Relaxed surfaces of GeNBr (Pca21)

Miller indices refer to the conventional cell with roughly a = 5.8 Å, b = 8.8 Å, c = 5.1 Å. A slab's termination, or an adsorbate's site, needn't be the most stable one. Unless it was free, the lattice is the bulk crystal's, which may come from another functional.

A (010) slab (8 Br, 8 Ge and 8 N atoms), relaxed in r2SCAN:
24
Lattice="5.1488 0 0 0 5.7992 0 0 0 28.4558" pbc="T T F"
Br 3.736 0.015 6.95
Br 1.161 2.884 6.95
Ge 4.108 0.547 9.141
Ge 1.533 2.352 9.141
N 0.739 0.736 9.521
N 3.313 2.163 9.521
N 0.739 3.635 10.198
N 3.314 5.063 10.198
Ge 4.108 3.447 10.577
Ge 1.534 5.252 10.577
Br 3.736 2.915 12.769
Br 1.162 5.784 12.769
Br 3.736 0.015 15.687
Br 1.162 2.885 15.687
Ge 4.108 0.547 17.879
Ge 1.534 2.352 17.879
N 0.739 0.736 18.257
N 3.314 2.164 18.257
N 0.739 3.636 18.935
N 3.313 5.063 18.935
Ge 4.108 3.447 19.315
Ge 1.533 5.252 19.315
Br 3.736 2.915 21.506
Br 1.161 5.784 21.506
